Relaxed structures: I-4 ZnIn2Te4(100) on P42/mnm FeGa3(001)

1 cell of ZnIn2Te4(100) on 2 of FeGa3(001), with [010] along [100]; the film is strained by +0.2% and −0.4% in the plane and +0.2% along its normal. The learned potential PET-MAD placed the film on the substrate, for up to three pairs of terminations. DFT then relaxed up to 6 Å on each side of the interface, with the rest of the substrate held and the rest of the film rigid, and the same atoms of each slab alone.

The interface (28 Fe, 84 Ga, 16 In, 32 Te and 8 Zn atoms), relaxed in r2SCAN+rVV10:
168
Lattice="6.1677 0 0 0 12.3354 0 0 0 61.44" pbc="T T F"
Ga 2.208 2.197 6.879
Ga 3.964 3.948 6.884
Ga 2.208 8.364 6.879
Ga 3.964 10.116 6.884
Ga 0.009 3.088 8.052
Ga 3.071 6.151 8.061
Ga 0.009 9.256 8.052
Ga 3.071 12.319 8.061
Fe 0.884 0.885 8.266
Fe 5.279 5.283 8.261
Fe 0.884 7.053 8.266
Fe 5.279 11.451 8.261
Ga 5.145 1.02 9.735
Ga 5.145 7.187 9.735
Ga 1.008 5.152 9.75
Ga 1.008 11.319 9.75
Ga 2.113 2.107 9.915
Ga 4.065 4.058 9.921
Ga 2.113 8.275 9.915
Ga 4.065 10.226 9.921
Fe 4.043 2.126 11.473
Ga 0.001 3.076 11.468
Fe 2.124 4.043 11.476
Ga 3.086 6.166 11.468
Fe 4.043 8.293 11.473
Ga 0.001 9.243 11.468
Fe 2.124 10.211 11.476
Ga 3.086 12.334 11.468
Ga 2.126 2.126 13.009
Ga 4.042 4.042 13.009
Ga 2.126 8.294 13.009
Ga 4.042 10.209 13.009
Ga 5.21 0.958 13.179
Ga 0.958 5.21 13.179
Ga 5.21 7.125 13.179
Ga 0.958 11.378 13.179
Ga 3.084 0 14.709
Fe 0.966 0.966 14.709
Ga 0 3.084 14.709
Fe 5.202 5.202 14.709
Ga 3.084 6.168 14.709
Fe 0.966 7.134 14.709
Ga 0 9.252 14.709
Fe 5.202 11.369 14.709
Ga 5.21 0.958 16.24
Ga 0.958 5.21 16.24
Ga 5.21 7.125 16.24
Ga 0.958 11.378 16.24
Ga 2.126 2.126 16.409
Ga 4.042 4.042 16.409
Ga 2.126 8.294 16.409
Ga 4.042 10.209 16.409
Ga 3.084 0 17.94
Fe 4.05 2.118 17.94
Ga 0 3.084 17.94
Fe 2.118 4.05 17.94
Ga 3.084 6.168 17.94
Fe 4.05 8.285 17.94
Ga 0 9.252 17.94
Fe 2.118 10.218 17.94
Ga 2.126 2.126 19.47
Ga 4.042 4.042 19.47
Ga 2.126 8.294 19.47
Ga 4.042 10.209 19.47
Ga 5.21 0.958 19.64
Ga 0.958 5.21 19.64
Ga 5.21 7.125 19.64
Ga 0.958 11.378 19.64
Ga 3.084 0 21.17
Fe 0.966 0.966 21.17
Ga 0 3.084 21.17
Fe 5.202 5.202 21.17
Ga 3.084 6.168 21.17
Fe 0.966 7.134 21.17
Ga 0 9.252 21.17
Fe 5.202 11.369 21.17
Ga 5.21 0.958 22.701
Ga 0.958 5.21 22.701
Ga 5.21 7.125 22.701
Ga 0.958 11.378 22.701
Ga 2.126 2.126 22.87
Ga 4.042 4.042 22.87
Ga 2.126 8.294 22.87
Ga 4.042 10.209 22.87
Fe 4.07 2.096 24.398
Ga 0.006 3.068 24.398
Fe 2.121 4.035 24.367
Ga 3.056 6.166 24.398
Fe 4.033 8.295 24.404
Ga 6.149 9.297 24.421
Fe 2.11 10.224 24.435
Ga 3.086 12.325 24.417
Ga 2.147 2.114 25.871
Ga 4.023 4.043 25.884
Ga 2.073 8.241 25.886
Ga 4.018 10.215 25.989
Ga 5.209 0.928 26.148
Ga 0.927 5.134 26.097
Ga 5.112 7.145 26.09
Ga 1.05 11.343 26.257
Fe 0.818 7.012 27.494
Fe 1.052 1.058 27.623
Ga 6.025 3.066 27.591
Fe 5.118 5.207 27.631
Ga 2.929 5.963 27.729
Ga 0.002 9.229 27.716
Fe 5.231 11.372 27.72
Ga 3.134 0.051 27.802
Ga 2.159 2.608 28.923
Ga 5.527 6.794 29.32
Te 2.131 8.249 29.344
Ga 4.015 10.184 29.33
Ga 4.216 3.952 29.383
Te 0.079 0.209 29.735
Zn 4.856 2.217 31.112
In 2.185 11.052 31.227
In 5.023 8.37 31.369
Te 0.401 3.809 32.457
Te 3.149 6.684 32.686
Te 3.591 0.648 32.797
Te 0.322 10.012 33.092
In 1.796 2.184 34.293
In 4.923 5.23 34.296
Zn 1.848 8.281 34.345
Te 3.488 9.922 35.623
Te 0.085 0.507 35.764
Te 0.539 6.675 35.939
Te 3.313 3.751 36.071
Zn 4.94 2.131 37.397
In 4.937 8.293 37.394
In 1.859 11.382 37.39
Te 0.404 3.754 38.707
Te 3.169 6.675 38.848
Te 3.623 0.507 39.023
Te 0.229 9.919 39.155
In 1.853 2.125 40.477
In 4.943 5.214 40.474
Zn 1.856 8.298 40.481
Te 3.488 9.922 41.791
Te 0.085 0.507 41.932
Te 0.539 6.675 42.107
Te 3.313 3.751 42.239
Zn 4.94 2.131 43.565
In 4.937 8.293 43.562
In 1.859 11.382 43.558
Te 0.404 3.754 44.875
Te 3.169 6.675 45.016
Te 3.623 0.507 45.191
Te 0.229 9.919 45.323
In 1.853 2.125 46.645
In 4.943 5.214 46.642
Zn 1.856 8.298 46.649
Te 3.488 9.922 47.959
Te 0.085 0.507 48.1
Te 0.539 6.675 48.275
Te 3.313 3.751 48.407
Zn 4.947 2.106 49.732
In 4.93 8.306 49.725
In 1.842 11.369 49.715
Te 0.272 3.853 51.052
Te 3.27 6.574 51.155
Te 3.621 0.467 51.383
Te 0.23 9.927 51.509
In 2.274 2.64 52.461
Zn 1.459 7.833 52.509
In 4.979 5.323 53.091
Te 0.409 6.922 54.598
Te 3.485 3.585 54.665

The strained slab of I-4 ZnIn2Te4(100) alone (16 In, 32 Te and 8 Zn atoms), relaxed in r2SCAN+rVV10:
56
Lattice="6.1677 0 0 0 12.3354 0 0 0 38.4" pbc="T T F"
Te 0.163 0.765 6.618
Te 3.256 9.726 6.552
In 1.768 11.489 8.085
Zn 5.259 1.647 8.708
In 4.489 8.818 8.755
Te 0.335 3.749 9.695
Te 3.13 6.636 9.826
Te 3.455 0.389 10.058
Te 0.329 10.017 10.157
In 1.803 2.131 11.484
In 4.898 5.194 11.493
Zn 1.796 8.259 11.488
Te 3.431 9.914 12.803
Te 0.028 0.499 12.945
Te 0.482 6.667 13.119
Te 3.256 3.743 13.251
Zn 4.883 2.123 14.578
In 4.88 8.285 14.574
In 1.802 11.374 14.571
Te 0.347 3.746 15.887
Te 3.112 6.667 16.029
Te 3.566 0.499 16.203
Te 0.172 9.911 16.335
In 1.797 2.118 17.658
In 4.886 5.206 17.654
Zn 1.799 8.29 17.662
Te 3.431 9.914 18.971
Te 0.028 0.499 19.113
Te 0.482 6.667 19.287
Te 3.256 3.743 19.419
Zn 4.883 2.123 20.745
In 4.88 8.285 20.742
In 1.802 11.374 20.738
Te 0.347 3.746 22.055
Te 3.112 6.667 22.197
Te 3.566 0.499 22.371
Te 0.172 9.911 22.503
In 1.797 2.118 23.826
In 4.886 5.206 23.822
Zn 1.799 8.29 23.829
Te 3.431 9.914 25.139
Te 0.028 0.499 25.28
Te 0.482 6.667 25.455
Te 3.256 3.743 25.587
Zn 4.89 2.098 26.913
In 4.873 8.298 26.906
In 1.785 11.361 26.895
Te 0.215 3.845 28.233
Te 3.213 6.566 28.335
Te 3.564 0.459 28.564
Te 0.173 9.919 28.69
In 2.217 2.633 29.641
Zn 1.403 7.825 29.689
In 4.922 5.315 30.271
Te 3.428 3.577 31.846
Te 0.352 6.914 31.779

The interface (28 Fe, 84 Ga, 16 In, 32 Te and 8 Zn atoms), relaxed in r2SCAN+rVV10:
168
Lattice="6.1677 0 0 0 12.3354 0 0 0 61.44" pbc="T T F"
Ga 5.197 1.046 6.749
Ga 5.197 7.213 6.749
Ga 4.296 3.467 6.852
Ga 4.296 9.634 6.852
Ga 0.485 3.198 7.931
Ga 2.995 6.121 7.885
Ga 0.485 9.366 7.931
Ga 2.995 12.289 7.885
Fe 5.194 5.211 8.07
Fe 5.194 11.379 8.07
Fe 0.89 0.898 8.209
Fe 0.89 7.066 8.209
Ga 0.973 5.196 9.646
Ga 0.973 11.364 9.646
Ga 5.188 0.991 9.657
Ga 5.188 7.158 9.657
Ga 2.158 2.087 9.777
Ga 4.057 4.047 9.775
Ga 2.158 8.254 9.777
Ga 4.057 10.215 9.775
Fe 4.046 2.122 11.344
Ga 0.004 3.089 11.319
Ga 3.091 6.158 11.326
Fe 4.046 8.29 11.344
Ga 0.004 9.257 11.319
Ga 3.091 12.325 11.326
Fe 2.128 4.041 11.352
Fe 2.128 10.209 11.352
Ga 2.126 2.126 12.878
Ga 4.042 4.042 12.878
Ga 2.126 8.294 12.878
Ga 4.042 10.209 12.878
Ga 5.21 0.958 13.048
Ga 0.958 5.21 13.048
Ga 5.21 7.125 13.048
Ga 0.958 11.378 13.048
Ga 3.084 0 14.578
Fe 0.966 0.966 14.578
Ga 0 3.084 14.578
Fe 5.202 5.202 14.578
Ga 3.084 6.168 14.578
Fe 0.966 7.134 14.578
Ga 0 9.252 14.578
Fe 5.202 11.369 14.578
Ga 5.21 0.958 16.108
Ga 0.958 5.21 16.108
Ga 5.21 7.125 16.108
Ga 0.958 11.378 16.108
Ga 2.126 2.126 16.278
Ga 4.042 4.042 16.278
Ga 2.126 8.294 16.278
Ga 4.042 10.209 16.278
Ga 3.084 0 17.809
Fe 4.05 2.118 17.809
Ga 0 3.084 17.809
Fe 2.118 4.05 17.809
Ga 3.084 6.168 17.809
Fe 4.05 8.285 17.809
Ga 0 9.252 17.809
Fe 2.118 10.218 17.809
Ga 2.126 2.126 19.339
Ga 4.042 4.042 19.339
Ga 2.126 8.294 19.339
Ga 4.042 10.209 19.339
Ga 5.21 0.958 19.509
Ga 0.958 5.21 19.509
Ga 5.21 7.125 19.509
Ga 0.958 11.378 19.509
Ga 3.084 0 21.039
Fe 0.966 0.966 21.039
Ga 0 3.084 21.039
Fe 5.202 5.202 21.039
Ga 3.084 6.168 21.039
Fe 0.966 7.134 21.039
Ga 0 9.252 21.039
Fe 5.202 11.369 21.039
Ga 5.21 0.958 22.57
Ga 0.958 5.21 22.57
Ga 5.21 7.125 22.57
Ga 0.958 11.378 22.57
Ga 2.126 2.126 22.739
Ga 4.042 4.042 22.739
Ga 2.126 8.294 22.739
Ga 4.042 10.209 22.739
Ga 3.071 6.168 24.249
Fe 4.06 2.115 24.269
Ga 0.015 3.073 24.277
Fe 2.129 4.042 24.265
Fe 4.056 8.279 24.273
Ga 0.002 9.283 24.28
Fe 2.119 10.211 24.277
Ga 3.079 12.325 24.289
Ga 2.178 2.079 25.79
Ga 4.058 4.047 25.797
Ga 2.145 8.286 25.83
Ga 4.036 10.207 25.823
Ga 5.258 7.152 25.899
Ga 5.175 0.938 25.964
Ga 1.033 5.173 26.012
Ga 0.976 11.35 26.043
Ga 0.22 3.141 27.429
Fe 0.909 7.061 27.409
Fe 0.964 0.967 27.457
Ga 3.06 6.15 27.531
Fe 5.137 11.364 27.541
Fe 5.214 5.209 27.554
Ga 0.244 9.329 27.614
Ga 2.999 12.214 27.71
Ga 5.089 7.371 28.769
Ga 5.263 0.945 28.88
Ga 4.322 9.891 29.148
Ga 1.678 1.52 29.501
Te 4.274 3.678 29.484
Te 1.469 6.754 29.911
In 2.912 8.98 31.182
In 5.617 5.384 31.399
Zn 2.339 2.27 31.639
Te 4.31 0.79 32.575
Te 0.869 10.246 32.734
Te 4.044 7.061 33.035
Te 1.312 4.108 33.13
In 5.737 2.354 34.43
Zn 5.78 8.552 34.364
In 2.672 11.619 34.381
Te 1.236 6.935 35.709
Te 4 4.014 35.85
Te 4.454 10.182 36.025
Te 1.061 0.77 36.157
Zn 2.687 2.39 37.483
In 5.774 5.475 37.476
In 2.685 8.563 37.48
Te 4.32 0.767 38.793
Te 0.916 10.181 38.934
Te 1.371 4.014 39.109
Te 4.145 6.938 39.241
In 5.769 2.395 40.564
Zn 5.771 8.558 40.567
In 2.691 11.642 40.56
Te 1.236 6.935 41.877
Te 4 4.014 42.018
Te 4.454 10.182 42.193
Te 1.061 0.77 42.325
In 5.774 5.475 43.644
In 2.685 8.563 43.648
Zn 2.687 2.39 43.651
Te 4.32 0.767 44.961
Te 0.916 10.181 45.102
Te 1.371 4.014 45.277
Te 4.145 6.938 45.409
In 5.769 2.395 46.731
Zn 5.771 8.558 46.735
In 2.691 11.642 46.728
Te 1.236 6.935 48.045
Te 4 4.014 48.186
Te 4.454 10.182 48.361
Te 1.061 0.77 48.493
Zn 2.694 2.415 49.818
In 5.758 5.488 49.801
In 2.678 8.55 49.812
Te 4.187 0.668 51.138
Te 1.018 10.282 51.241
Te 1.369 4.054 51.469
Te 4.145 6.929 51.596
In 0.022 1.88 52.547
Zn 5.375 9.024 52.595
In 2.727 11.533 53.177
Te 4.324 9.934 54.684
Te 1.233 0.936 54.751
